Relaxed structures from a DFT study of an adlayer of NO on Pt(111)

They can include metastable forms and reference structures, such as a clean host or a free molecule. Learned potentials proposed many of the starting structures, and made any amorphous part.

A slab (N15O15Pt76), relaxed in rev-vdW-DF2 with the first 38 atoms held:
106
Lattice="12.1874 0 0 -6.0937 10.5546 0 0 0 22.5" pbc="T T F"
Pt 0 0 6
Pt 4.811 0.555 6
Pt 9.622 1.111 6
Pt 2.245 1.667 6
Pt 7.056 2.222 6
Pt -0.321 2.777 6
Pt 4.49 3.333 6
Pt 9.301 3.889 6
Pt 1.924 4.444 6
Pt 6.735 5 6
Pt -0.641 5.555 6
Pt 4.169 6.111 6
Pt -3.207 6.666 6
Pt 1.604 7.222 6
Pt 6.414 7.777 6
Pt -0.962 8.333 6
Pt 3.849 8.888 6
Pt -3.528 9.444 6
Pt 1.283 9.999 6
Pt 3.207 0.37 8.283
Pt 8.018 0.926 8.283
Pt 0.641 1.481 8.283
Pt 5.452 2.037 8.283
Pt 10.263 2.592 8.283
Pt 2.886 3.148 8.283
Pt 7.697 3.703 8.283
Pt 0.321 4.259 8.283
Pt 5.132 4.814 8.283
Pt -2.245 5.37 8.283
Pt 2.566 5.925 8.283
Pt 7.377 6.481 8.283
Pt 0 7.036 8.283
Pt 4.811 7.592 8.283
Pt -2.566 8.147 8.283
Pt 2.245 8.703 8.283
Pt -5.132 9.258 8.283
Pt -0.321 9.814 8.283
Pt 4.49 10.369 8.283
Pt 3.846 1.837 10.531
Pt -1.298 4.069 10.481
Pt 3.206 7.393 10.541
Pt 5.485 9.102 10.541
Pt 6.464 0.738 10.594
Pt 11.262 1.287 10.58
Pt 8.635 2.408 10.586
Pt 1.276 2.955 10.571
Pt 6.117 3.488 10.616
Pt 3.55 4.614 10.575
Pt 8.325 5.169 10.586
Pt 0.944 5.75 10.572
Pt 5.79 6.284 10.551
Pt -1.607 6.874 10.575
Pt -4.158 7.991 10.585
Pt 0.66 8.529 10.607
Pt -1.919 9.612 10.616
Pt 2.904 10.183 10.598
Pt 1.639 0.172 10.677
Pt 4.807 0.492 12.772
Pt 9.259 3.84 12.846
Pt -0.694 5.601 12.825
Pt 6.409 7.858 12.813
Pt 9.588 1.028 12.85
Pt 2.198 1.691 12.946
Pt -0.32 2.772 12.855
Pt 4.531 3.279 12.878
Pt 1.991 4.462 12.857
Pt 4.188 6.101 12.871
Pt -3.275 6.751 12.851
Pt 1.607 7.204 12.948
Pt 3.799 8.922 12.857
Pt 6.744 4.94 13.001
Pt -1.014 8.356 13.017
Pt 1.29 9.97 13.023
Pt 12.146 0.018 13.066
Pt 7.142 2.173 13.401
Pt -3.481 9.572 13.426
N 10.274 2.453 14.15
N 0.371 4.35 14.127
N -2.368 5.404 14.142
N 4.763 7.652 14.143
N 5.206 1.835 14.24
N 3.58 4.599 14.242
N -4.31 7.848 14.287
N 2.318 1.877 14.92
N 6.588 5.298 14.906
N 1.392 7.014 14.91
N -0.683 8.231 14.971
N 1.202 9.896 15.012
N 5.986 10.515 15.028
N 7.742 2.467 15.346
O 0.353 4.403 15.332
O -2.376 5.384 15.347
O 4.808 7.633 15.348
O 4.947 1.795 15.417
O 10.293 2.491 15.357
O 3.561 4.586 15.441
N -3.083 10.203 15.375
O 7.748 7.595 15.454
O 1.432 2.023 15.669
O 2.205 7.077 15.744
O 2.135 9.748 15.703
O 5.022 10.413 15.675
O 6.451 4.546 15.789
O -1.47 8.038 15.815
O 7.393 1.785 16.213
O -3.802 9.936 16.247

A slab (N15O15Pt76), relaxed in rev-vdW-DF2 with the first 38 atoms held:
106
Lattice="12.1874 0 0 -6.0937 10.5546 0 0 0 22.5" pbc="T T F"
Pt 0 0 6
Pt 4.811 0.555 6
Pt 9.622 1.111 6
Pt 2.245 1.667 6
Pt 7.056 2.222 6
Pt -0.321 2.777 6
Pt 4.49 3.333 6
Pt 9.301 3.889 6
Pt 1.924 4.444 6
Pt 6.735 5 6
Pt -0.641 5.555 6
Pt 4.169 6.111 6
Pt -3.207 6.666 6
Pt 1.604 7.222 6
Pt 6.414 7.777 6
Pt -0.962 8.333 6
Pt 3.849 8.888 6
Pt -3.528 9.444 6
Pt 1.283 9.999 6
Pt 3.207 0.37 8.283
Pt 8.018 0.926 8.283
Pt 0.641 1.481 8.283
Pt 5.452 2.037 8.283
Pt 10.263 2.592 8.283
Pt 2.886 3.148 8.283
Pt 7.697 3.703 8.283
Pt 0.321 4.259 8.283
Pt 5.132 4.814 8.283
Pt -2.245 5.37 8.283
Pt 2.566 5.925 8.283
Pt 7.377 6.481 8.283
Pt 0 7.036 8.283
Pt 4.811 7.592 8.283
Pt -2.566 8.147 8.283
Pt 2.245 8.703 8.283
Pt -5.132 9.258 8.283
Pt -0.321 9.814 8.283
Pt 4.49 10.369 8.283
Pt -1.28 4.08 10.525
Pt 0.958 5.738 10.525
Pt -1.599 6.844 10.523
Pt 1.603 0.192 10.588
Pt 6.416 0.743 10.596
Pt 11.251 1.299 10.562
Pt 3.856 1.849 10.598
Pt 8.644 2.418 10.565
Pt 1.288 2.967 10.611
Pt 6.092 3.516 10.603
Pt 3.53 4.607 10.566
Pt 8.34 5.179 10.613
Pt 5.78 6.292 10.591
Pt 3.198 7.425 10.563
Pt -4.181 7.94 10.564
Pt 0.639 8.518 10.612
Pt 5.456 9.073 10.589
Pt -1.908 9.637 10.562
Pt 2.886 10.181 10.585
Pt 9.568 0.985 12.822
Pt 4.304 6.117 12.82
Pt -3.603 9.549 12.822
Pt -0.341 2.708 12.881
Pt 9.252 3.809 12.886
Pt 2.016 4.435 12.886
Pt -0.642 5.551 12.862
Pt -3.256 6.709 12.885
Pt 1.676 7.232 12.886
Pt -1.001 8.405 12.88
Pt 12.158 0.025 12.985
Pt 4.821 0.546 12.968
Pt 2.238 1.695 12.978
Pt 7.057 2.22 12.971
Pt 4.49 3.324 12.977
Pt 6.768 4.986 12.994
Pt 6.457 7.787 12.985
Pt 3.847 8.842 12.981
Pt 1.267 9.966 12.98
N 10.18 2.381 14.172
N 0.401 4.159 14.166
N -2.368 5.343 14.17
N 2.79 5.949 14.172
N 0.045 7.147 14.165
N -2.7 8.316 14.166
N 2.382 1.433 14.944
N 1.419 10.223 14.944
N 4.681 0.724 14.968
N 6.982 2.003 14.968
N 4.703 3.346 14.976
N 6.475 5 14.956
N 6.301 7.957 14.968
N 4.069 8.893 14.965
N 5.995 10.361 14.967
O 10.194 2.403 15.375
O 0.357 4.21 15.366
O -2.297 5.353 15.368
O 2.761 5.95 15.375
O 0.019 7.084 15.364
O -2.686 8.295 15.369
O -0.199 0.6 15.817
O 1.921 2.106 15.779
O 7.644 2.507 15.788
O 3.94 3.691 15.791
O 7.29 5.055 15.791
O 7.042 7.652 15.816
O 3.432 8.406 15.813
O 1.065 9.489 15.781
O -1.321 10.448 15.784

A slab (N15O15Pt76), relaxed in rev-vdW-DF2 with the first 38 atoms held:
106
Lattice="12.1874 0 0 -6.0937 10.5546 0 0 0 22.5" pbc="T T F"
Pt 0 0 6
Pt 4.811 0.555 6
Pt 9.622 1.111 6
Pt 2.245 1.667 6
Pt 7.056 2.222 6
Pt -0.321 2.777 6
Pt 4.49 3.333 6
Pt 9.301 3.889 6
Pt 1.924 4.444 6
Pt 6.735 5 6
Pt -0.641 5.555 6
Pt 4.169 6.111 6
Pt -3.207 6.666 6
Pt 1.604 7.222 6
Pt 6.414 7.777 6
Pt -0.962 8.333 6
Pt 3.849 8.888 6
Pt -3.528 9.444 6
Pt 1.283 9.999 6
Pt 3.207 0.37 8.283
Pt 8.018 0.926 8.283
Pt 0.641 1.481 8.283
Pt 5.452 2.037 8.283
Pt 10.263 2.592 8.283
Pt 2.886 3.148 8.283
Pt 7.697 3.703 8.283
Pt 0.321 4.259 8.283
Pt 5.132 4.814 8.283
Pt -2.245 5.37 8.283
Pt 2.566 5.925 8.283
Pt 7.377 6.481 8.283
Pt 0 7.036 8.283
Pt 4.811 7.592 8.283
Pt -2.566 8.147 8.283
Pt 2.245 8.703 8.283
Pt -5.132 9.258 8.283
Pt -0.321 9.814 8.283
Pt 4.49 10.369 8.283
Pt -1.282 4.08 10.516
Pt 0.956 5.728 10.521
Pt -1.601 6.849 10.518
Pt 1.603 0.184 10.586
Pt 6.419 0.746 10.628
Pt 11.25 1.292 10.551
Pt 3.859 1.839 10.645
Pt 8.636 2.42 10.559
Pt 1.301 2.948 10.612
Pt 6.089 3.513 10.644
Pt 3.537 4.592 10.573
Pt 8.324 5.178 10.613
Pt 5.765 6.276 10.604
Pt 3.195 7.403 10.559
Pt -4.193 7.939 10.553
Pt 0.643 8.522 10.612
Pt 5.442 9.052 10.579
Pt -1.902 9.645 10.563
Pt 2.888 10.183 10.567
Pt 9.561 0.977 12.802
Pt -0.636 5.55 12.849
Pt -3.599 9.555 12.804
Pt 12.169 0.017 12.935
Pt -0.344 2.698 12.852
Pt 9.261 3.793 12.874
Pt 2.032 4.432 12.867
Pt 4.321 6.109 12.862
Pt -3.261 6.72 12.852
Pt 1.689 7.221 12.867
Pt -1.019 8.408 12.883
Pt 4.757 0.579 13.033
Pt 2.249 1.722 13.042
Pt 7.07 2.14 13.024
Pt 4.56 3.361 13.041
Pt 6.804 4.958 13.032
Pt 6.421 7.796 12.99
Pt 3.872 8.834 12.958
Pt 1.233 9.951 12.976
N 0.391 4.161 14.137
N -2.338 5.35 14.134
N 0.044 7.137 14.145
N 10.198 2.373 14.164
N 2.766 5.927 14.178
N -2.731 8.3 14.162
N 1.529 9.805 14.919
N 5.865 10.321 14.912
N 4.874 0.59 15.014
N 2.055 1.646 15.001
N 6.986 2.151 15.011
N 4.58 3.289 15.028
N 6.877 5.168 14.984
N 6.597 8.118 14.968
N 3.797 9.079 14.991
O 0.332 4.215 15.339
O -2.252 5.367 15.336
O 0.012 7.061 15.347
O 10.238 2.4 15.366
O 2.69 5.907 15.377
O -2.759 8.253 15.365
O 7.75 1.661 15.745
O 4.065 0.205 15.764
O 0.01 0.518 15.774
O 2.302 2.499 15.758
O 4.665 4.2 15.754
O 7.504 4.558 15.754
O 6.237 7.412 15.825
O 3.793 8.237 15.801
O 0.761 9.534 15.757

A slab (N16O16Pt76), relaxed in rev-vdW-DF2 with the first 38 atoms held:
108
Lattice="12.1874 0 0 -6.0937 10.5546 0 0 0 22.5" pbc="T T F"
Pt 0 0 6
Pt 4.811 0.555 6
Pt 9.622 1.111 6
Pt 2.245 1.667 6
Pt 7.056 2.222 6
Pt -0.321 2.777 6
Pt 4.49 3.333 6
Pt 9.301 3.889 6
Pt 1.924 4.444 6
Pt 6.735 5 6
Pt -0.641 5.555 6
Pt 4.169 6.111 6
Pt -3.207 6.666 6
Pt 1.604 7.222 6
Pt 6.414 7.777 6
Pt -0.962 8.333 6
Pt 3.849 8.888 6
Pt -3.528 9.444 6
Pt 1.283 9.999 6
Pt 3.207 0.37 8.283
Pt 8.018 0.926 8.283
Pt 0.641 1.481 8.283
Pt 5.452 2.037 8.283
Pt 10.263 2.592 8.283
Pt 2.886 3.148 8.283
Pt 7.697 3.703 8.283
Pt 0.321 4.259 8.283
Pt 5.132 4.814 8.283
Pt -2.245 5.37 8.283
Pt 2.566 5.925 8.283
Pt 7.377 6.481 8.283
Pt 0 7.036 8.283
Pt 4.811 7.592 8.283
Pt -2.566 8.147 8.283
Pt 2.245 8.703 8.283
Pt -5.132 9.258 8.283
Pt -0.321 9.814 8.283
Pt 4.49 10.369 8.283
Pt -1.269 4.069 10.471
Pt 5.785 6.292 10.549
Pt 1.622 0.215 10.6
Pt 6.435 0.739 10.648
Pt 11.255 1.3 10.582
Pt 3.855 1.863 10.556
Pt 8.64 2.384 10.596
Pt 1.316 2.958 10.598
Pt 6.112 3.504 10.589
Pt 3.543 4.639 10.573
Pt 8.336 5.159 10.573
Pt 0.963 5.768 10.586
Pt -1.585 6.861 10.568
Pt 3.185 7.422 10.563
Pt -4.163 7.965 10.553
Pt 5.454 9.095 10.553
Pt -1.891 9.645 10.56
Pt 2.856 10.184 10.591
Pt 0.655 8.541 10.691
Pt 4.865 0.529 12.841
Pt 9.618 1.015 12.85
Pt -0.233 2.792 12.828
Pt 9.344 3.83 12.815
Pt -0.649 5.596 12.847
Pt 3.791 8.901 12.839
Pt -3.542 9.407 12.829
Pt 4.502 3.344 12.867
Pt 2.001 4.509 12.874
Pt 4.182 6.131 12.883
Pt -3.264 6.659 12.869
Pt 6.42 7.779 12.862
Pt 0.062 0.039 12.975
Pt 6.756 4.957 12.977
Pt -0.986 8.296 12.968
Pt 1.58 7.314 13.113
Pt 7.211 2.208 13.209
Pt 2.244 1.737 13.255
Pt 1.144 10 13.581
N 10.401 2.452 14.121
N 0.394 4.39 14.145
N 3.324 0.137 14.202
N 5.397 2.067 14.192
N -2.348 5.347 14.153
N 4.818 7.65 14.164
N -4.196 7.946 14.247
N 3.62 4.688 14.27
N 3.059 10.183 14.346
N 6.834 4.81 14.924
N 5.974 10.316 14.899
N 1.645 6.926 15.027
N -1.162 8.349 14.96
N 1.81 2.263 15.215
O 10.445 2.463 15.329
N 7.894 2.777 15.284
O 0.374 4.413 15.349
O 5.195 2.052 15.386
O -2.405 5.291 15.355
O 4.832 7.689 15.367
O -4.188 7.955 15.445
O -2.674 10.493 15.388
O 3.659 4.718 15.469
N 0.325 10.081 15.461
O 3.385 10.236 15.503
O -0.975 7.484 15.724
O 0.513 0.216 15.769
O 6.484 5.554 15.755
O 2.198 7.526 15.862
O 2.599 2.281 16.056
O 7.561 2.166 16.202
O 0.904 9.79 16.426

A slab (N16O16Pt76), relaxed in rev-vdW-DF2 with the first 38 atoms held:
108
Lattice="12.1874 0 0 -6.0937 10.5546 0 0 0 22.5" pbc="T T F"
Pt 0 0 6
Pt 4.811 0.555 6
Pt 9.622 1.111 6
Pt 2.245 1.667 6
Pt 7.056 2.222 6
Pt -0.321 2.777 6
Pt 4.49 3.333 6
Pt 9.301 3.889 6
Pt 1.924 4.444 6
Pt 6.735 5 6
Pt -0.641 5.555 6
Pt 4.169 6.111 6
Pt -3.207 6.666 6
Pt 1.604 7.222 6
Pt 6.414 7.777 6
Pt -0.962 8.333 6
Pt 3.849 8.888 6
Pt -3.528 9.444 6
Pt 1.283 9.999 6
Pt 3.207 0.37 8.283
Pt 8.018 0.926 8.283
Pt 0.641 1.481 8.283
Pt 5.452 2.037 8.283
Pt 10.263 2.592 8.283
Pt 2.886 3.148 8.283
Pt 7.697 3.703 8.283
Pt 0.321 4.259 8.283
Pt 5.132 4.814 8.283
Pt -2.245 5.37 8.283
Pt 2.566 5.925 8.283
Pt 7.377 6.481 8.283
Pt 0 7.036 8.283
Pt 4.811 7.592 8.283
Pt -2.566 8.147 8.283
Pt 2.245 8.703 8.283
Pt -5.132 9.258 8.283
Pt -0.321 9.814 8.283
Pt 4.49 10.369 8.283
Pt 3.87 1.848 10.549
Pt -1.288 4.074 10.473
Pt 5.807 6.279 10.548
Pt 1.625 0.194 10.605
Pt 11.237 1.294 10.574
Pt 8.637 2.381 10.594
Pt 1.289 2.964 10.557
Pt 6.13 3.488 10.598
Pt 3.546 4.645 10.55
Pt 8.346 5.15 10.577
Pt 0.96 5.784 10.563
Pt -1.58 6.873 10.57
Pt 3.195 7.431 10.552
Pt -4.147 7.968 10.578
Pt 5.467 9.089 10.557
Pt -1.872 9.642 10.578
Pt 2.853 10.188 10.592
Pt 6.433 0.751 10.715
Pt 0.661 8.555 10.705
Pt 9.581 0.999 12.841
Pt -0.288 2.777 12.814
Pt 4.508 3.368 12.806
Pt 9.3 3.783 12.848
Pt 1.982 4.532 12.828
Pt -0.628 5.56 12.821
Pt 3.822 8.887 12.846
Pt 4.856 0.54 12.91
Pt 4.192 6.135 12.851
Pt -3.233 6.619 12.877
Pt 6.452 7.763 12.864
Pt -3.505 9.411 12.894
Pt 2.178 1.76 12.951
Pt 6.772 4.944 13.014
Pt -0.944 8.233 13.011
Pt -6.038 10.511 12.981
Pt 1.619 7.326 13.119
Pt 7.202 2.196 13.511
Pt 1.132 9.977 13.647
N 10.389 2.41 14.133
N 0.409 4.337 14.139
N 5.282 2.136 14.25
N 3.57 4.667 14.204
N -2.312 5.293 14.15
N 4.863 7.602 14.167
N -4.162 7.877 14.24
N 3.074 10.132 14.342
N -2.478 10.34 14.309
N 12.037 0.021 14.913
N 2.348 2.046 14.893
N 6.466 4.972 14.957
N 1.745 6.894 15.025
N -1.118 8.119 15.018
O 10.455 2.415 15.335
O 0.389 4.384 15.34
O 4.981 2.148 15.422
N 7.917 2.151 15.427
O 3.578 4.654 15.402
O -2.323 5.239 15.355
O 4.89 7.593 15.374
O -4.131 7.87 15.438
N 0.355 10.026 15.523
O 3.42 10.178 15.495
O -2.479 10.276 15.488
O 1.523 2.077 15.713
O -0.768 7.258 15.724
O -5.6 10.076 15.745
O 7.187 5.386 15.774
O 2.255 7.518 15.869
O 7.351 2.607 16.328
O 0.98 9.812 16.482

A slab (N16O16Pt76), relaxed in rev-vdW-DF2 with the first 38 atoms held:
108
Lattice="12.1874 0 0 -6.0937 10.5546 0 0 0 22.5" pbc="T T F"
Pt 0 0 6
Pt 4.811 0.555 6
Pt 9.622 1.111 6
Pt 2.245 1.667 6
Pt 7.056 2.222 6
Pt -0.321 2.777 6
Pt 4.49 3.333 6
Pt 9.301 3.889 6
Pt 1.924 4.444 6
Pt 6.735 5 6
Pt -0.641 5.555 6
Pt 4.169 6.111 6
Pt -3.207 6.666 6
Pt 1.604 7.222 6
Pt 6.414 7.777 6
Pt -0.962 8.333 6
Pt 3.849 8.888 6
Pt -3.528 9.444 6
Pt 1.283 9.999 6
Pt 3.207 0.37 8.283
Pt 8.018 0.926 8.283
Pt 0.641 1.481 8.283
Pt 5.452 2.037 8.283
Pt 10.263 2.592 8.283
Pt 2.886 3.148 8.283
Pt 7.697 3.703 8.283
Pt 0.321 4.259 8.283
Pt 5.132 4.814 8.283
Pt -2.245 5.37 8.283
Pt 2.566 5.925 8.283
Pt 7.377 6.481 8.283
Pt 0 7.036 8.283
Pt 4.811 7.592 8.283
Pt -2.566 8.147 8.283
Pt 2.245 8.703 8.283
Pt -5.132 9.258 8.283
Pt -0.321 9.814 8.283
Pt 4.49 10.369 8.283
Pt 3.846 1.859 10.52
Pt -1.279 4.079 10.477
Pt 1.614 0.186 10.642
Pt 6.469 0.737 10.604
Pt 11.24 1.298 10.581
Pt 8.645 2.397 10.588
Pt 1.28 2.965 10.567
Pt 6.122 3.502 10.602
Pt 3.54 4.646 10.569
Pt 8.34 5.169 10.565
Pt 0.956 5.775 10.583
Pt 5.788 6.289 10.56
Pt -1.587 6.869 10.565
Pt 3.194 7.416 10.569
Pt -4.16 7.978 10.572
Pt 5.464 9.09 10.563
Pt -1.919 9.63 10.584
Pt 2.873 10.173 10.593
Pt 0.657 8.542 10.673
Pt 4.815 0.521 12.753
Pt 9.572 1.027 12.833
Pt -0.274 2.78 12.839
Pt 4.513 3.34 12.845
Pt 9.295 3.845 12.809
Pt -3.241 6.716 12.84
Pt 2.239 1.696 12.936
Pt 1.979 4.49 12.853
Pt -0.653 5.602 12.854
Pt 4.18 6.112 12.905
Pt 6.459 7.809 12.857
Pt 3.815 8.891 12.864
Pt 6.73 4.981 12.985
Pt -0.989 8.34 12.965
Pt -6.052 10.539 13.025
Pt 1.579 7.305 13.094
Pt -3.479 9.534 13.155
Pt 7.131 2.207 13.303
Pt 1.145 10.002 13.482
N 10.33 2.468 14.113
N -2.356 5.366 14.136
N 5.221 1.93 14.182
N 0.39 4.332 14.154
N 4.845 7.609 14.173
N 3.539 4.613 14.251
N -4.187 7.916 14.271
N 3.026 10.166 14.32
N 2.396 1.631 14.9
N 6.916 4.927 14.94
N 11.995 0.127 14.959
N 1.601 6.933 15.014
N -1.119 8.473 14.952
O 10.354 2.469 15.318
N 7.782 2.653 15.261
O -2.406 5.314 15.336
O 4.969 1.909 15.367
O 0.381 4.361 15.355
O 3.509 4.58 15.448
O 4.851 7.621 15.379
N 0.293 10.067 15.423
N -2.782 10.303 15.429
O -4.253 7.726 15.456
O 3.301 10.221 15.491
O 1.68 2.029 15.737
O 6.151 5.259 15.757
O 2.181 7.509 15.848
O -1.171 7.634 15.77
O 6.24 9.934 15.787
O 7.345 2.146 16.205
O 0.871 9.768 16.387
O -3.299 9.926 16.386

A slab (N16O16Pt76), relaxed in rev-vdW-DF2 with the first 38 atoms held:
108
Lattice="12.1874 0 0 -6.0937 10.5546 0 0 0 22.5" pbc="T T F"
Pt 0 0 6
Pt 4.811 0.555 6
Pt 9.622 1.111 6
Pt 2.245 1.667 6
Pt 7.056 2.222 6
Pt -0.321 2.777 6
Pt 4.49 3.333 6
Pt 9.301 3.889 6
Pt 1.924 4.444 6
Pt 6.735 5 6
Pt -0.641 5.555 6
Pt 4.169 6.111 6
Pt -3.207 6.666 6
Pt 1.604 7.222 6
Pt 6.414 7.777 6
Pt -0.962 8.333 6
Pt 3.849 8.888 6
Pt -3.528 9.444 6
Pt 1.283 9.999 6
Pt 3.207 0.37 8.283
Pt 8.018 0.926 8.283
Pt 0.641 1.481 8.283
Pt 5.452 2.037 8.283
Pt 10.263 2.592 8.283
Pt 2.886 3.148 8.283
Pt 7.697 3.703 8.283
Pt 0.321 4.259 8.283
Pt 5.132 4.814 8.283
Pt -2.245 5.37 8.283
Pt 2.566 5.925 8.283
Pt 7.377 6.481 8.283
Pt 0 7.036 8.283
Pt 4.811 7.592 8.283
Pt -2.566 8.147 8.283
Pt 2.245 8.703 8.283
Pt -5.132 9.258 8.283
Pt -0.321 9.814 8.283
Pt 4.49 10.369 8.283
Pt -1.278 4.07 10.478
Pt -4.163 7.951 10.545
Pt 1.623 0.211 10.617
Pt 11.247 1.301 10.574
Pt 3.846 1.858 10.556
Pt 8.634 2.386 10.585
Pt 1.304 2.955 10.582
Pt 6.116 3.479 10.635
Pt 3.543 4.635 10.563
Pt 8.336 5.141 10.56
Pt 0.957 5.783 10.564
Pt 5.793 6.267 10.553
Pt -1.581 6.868 10.558
Pt 3.195 7.429 10.56
Pt 5.461 9.096 10.559
Pt -1.889 9.648 10.562
Pt 2.857 10.194 10.592
Pt 6.435 0.747 10.694
Pt 0.659 8.554 10.684
Pt 9.584 1.037 12.84
Pt -0.243 2.793 12.811
Pt 9.301 3.794 12.83
Pt 1.964 4.525 12.822
Pt -0.655 5.606 12.831
Pt -3.257 6.613 12.831
Pt -3.535 9.362 12.826
Pt 4.813 0.552 12.855
Pt 4.447 3.334 12.865
Pt 4.171 6.136 12.87
Pt 6.425 7.759 12.852
Pt 3.801 8.917 12.851
Pt 6.695 4.896 13.026
Pt -0.984 8.302 12.967
Pt -6.027 10.528 12.979
Pt 1.588 7.353 13.092
Pt 2.191 1.72 13.322
Pt 7.186 2.227 13.556
Pt 1.111 10.034 13.559
N 10.421 2.438 14.124
N 0.38 4.403 14.13
N -2.358 5.317 14.14
N 3.282 0.093 14.217
N 3.524 4.696 14.229
N 4.829 7.627 14.168
N -4.178 7.865 14.223
N 5.275 2.103 14.277
N 3.034 10.171 14.328
N 12.01 0.009 14.912
N 6.85 5.209 14.954
N 1.656 6.957 15.005
N -1.162 8.325 14.956
N 2.012 2.413 15.232
O 10.503 2.435 15.325
O 0.376 4.425 15.333
O -2.414 5.283 15.343
O 4.961 2.09 15.448
N 7.944 2.264 15.44
O 3.485 4.699 15.426
O 4.859 7.622 15.375
O -4.165 7.832 15.418
O -2.706 10.425 15.396
N 0.285 10.08 15.458
O 3.351 10.217 15.489
O -0.972 7.452 15.71
O 6.145 4.825 15.801
O 2.187 7.563 15.85
O -5.602 10.11 15.751
O 1.942 1.758 16.18
O 7.319 2.462 16.395
O 0.89 9.832 16.421

A slab (N17O17Pt76), relaxed in rev-vdW-DF2 with the first 38 atoms held:
110
Lattice="12.1874 0 0 -6.0937 10.5546 0 0 0 22.5" pbc="T T F"
Pt 0 0 6
Pt 4.811 0.555 6
Pt 9.622 1.111 6
Pt 2.245 1.667 6
Pt 7.056 2.222 6
Pt -0.321 2.777 6
Pt 4.49 3.333 6
Pt 9.301 3.889 6
Pt 1.924 4.444 6
Pt 6.735 5 6
Pt -0.641 5.555 6
Pt 4.169 6.111 6
Pt -3.207 6.666 6
Pt 1.604 7.222 6
Pt 6.414 7.777 6
Pt -0.962 8.333 6
Pt 3.849 8.888 6
Pt -3.528 9.444 6
Pt 1.283 9.999 6
Pt 3.207 0.37 8.283
Pt 8.018 0.926 8.283
Pt 0.641 1.481 8.283
Pt 5.452 2.037 8.283
Pt 10.263 2.592 8.283
Pt 2.886 3.148 8.283
Pt 7.697 3.703 8.283
Pt 0.321 4.259 8.283
Pt 5.132 4.814 8.283
Pt -2.245 5.37 8.283
Pt 2.566 5.925 8.283
Pt 7.377 6.481 8.283
Pt 0 7.036 8.283
Pt 4.811 7.592 8.283
Pt -2.566 8.147 8.283
Pt 2.245 8.703 8.283
Pt -5.132 9.258 8.283
Pt -0.321 9.814 8.283
Pt 4.49 10.369 8.283
Pt 3.841 1.857 10.507
Pt 6.072 3.55 10.55
Pt 8.332 5.201 10.505
Pt -1.611 6.872 10.532
Pt 3.234 7.366 10.544
Pt -1.931 9.642 10.544
Pt 1.596 0.194 10.594
Pt 6.421 0.745 10.607
Pt 11.243 1.338 10.571
Pt 8.658 2.424 10.584
Pt 1.295 3.001 10.62
Pt -1.254 4.087 10.613
Pt 1.001 5.748 10.604
Pt -4.207 7.95 10.591
Pt 0.645 8.539 10.588
Pt 5.48 9.07 10.554
Pt 2.867 10.199 10.574
Pt 3.522 4.645 10.652
Pt 5.75 6.319 10.721
Pt 3.943 8.956 12.717
Pt 4.441 3.397 12.846
Pt 6.724 4.892 12.849
Pt -0.509 5.607 12.838
Pt -3.213 6.543 12.829
Pt 1.813 7.335 12.834
Pt -0.965 8.378 12.84
Pt -0.02 0.053 12.905
Pt 4.664 0.592 12.85
Pt 9.701 1.144 12.889
Pt 2.144 1.724 12.855
Pt 7.08 2.113 12.873
Pt 9.379 3.8 12.888
Pt -3.716 9.328 12.864
Pt -0.217 2.912 13.057
Pt 1.427 10.073 13.23
Pt 1.945 4.685 13.359
Pt 6.286 7.861 13.437
Pt 4.355 6.01 13.592
N 0.176 7.161 14.088
N -2.638 8.09 14.134
N 2.906 0.286 14.162
N 5.442 2.092 14.162
N 7.804 3.504 14.21
N -2.038 5.234 14.164
N 7.384 6.316 14.231
N -0.394 9.893 14.17
N 2.857 3.103 14.254
N 3.326 7.704 14.281
N 11.834 0.035 14.97
N 9.877 0.881 14.954
N -0.351 2.868 14.998
N 2.195 10.172 15.233
O 0.133 7.215 15.298
O -2.622 8.057 15.334
O 2.955 0.276 15.36
O 5.458 2.056 15.361
O 2.984 2.903 15.435
O 7.801 3.494 15.407
O -2.055 5.285 15.364
N 1.473 5.262 15.387
N 4.746 5.294 15.436
O 7.593 6.135 15.407
N 5.95 8.535 15.402
O -0.609 9.845 15.355
O 3.179 7.97 15.454
O 0.285 0.631 15.762
O 9.829 1.713 15.787
O 0.084 3.526 15.854
O 2.26 5.249 16.227
O 6.755 8.445 16.235
O 1.598 10.536 16.156
O 5.004 5.989 16.328
